Relaxed crystal structures

KErSe2 (R-3m), relaxed in PBE:
{"group": "R-3m", "cell": {"a": 4.176, "c": 23.019}, "sites": [["K", "3a", 0, 0, 0], ["Er", "3b", 0, 0, 0.5], ["Se", "6c", 0, 0, 0.2345]]}

KTbSe2 (R-3m), relaxed in PBE:
{"group": "R-3m", "cell": {"a": 4.229, "c": 23.047}, "sites": [["K", "3a", 0, 0, 0], ["Tb", "3b", 0, 0, 0.5], ["Se", "6c", 0, 0, 0.2352]]}

K3TbSe3 (R3m), relaxed in PBE:
{"group": "R3m", "cell": {"a": 8.847, "c": 10.901}, "sites": [["Tb", "3a", 0, 0, 0.06], ["K", "9b", 0.4993, 0.5007, 0.037], ["Se", "9b", 0.8413, 0.1587, 0.1931]]}

K3BiSe3 (R3m), relaxed in PBE:
{"group": "R3m", "cell": {"a": 9.048, "c": 11.893}, "sites": [["Bi", "3a", 0, 0, 0.06], ["K", "9b", 0.4992, 0.5008, 0.0108], ["Se", "9b", 0.8464, 0.1536, 0.1675]]}

KTb2CuSe4 (Cmcm), relaxed in PBE:
{"group": "Cmcm", "cell": {"a": 4.128, "b": 14.125, "c": 14.409}, "sites": [["K", "4c", 0, 0.1123, 0.25], ["Tb", "8f", 0, 0.3656, 0.0649], ["Cu", "4c", 0, 0.8401, 0.25], ["Se", "4c", 0, 0.4357, 0.25], ["Se", "8f", 0, 0.2649, 0.6122], ["Se", "4a", 0, 0, 0]]}

KLuSe2 (R-3m), relaxed in PBE:
{"group": "R-3m", "cell": {"a": 4.14, "c": 23.009}, "sites": [["K", "3a", 0, 0, 0], ["Lu", "3b", 0, 0, 0.5], ["Se", "6c", 0, 0, 0.234]]}
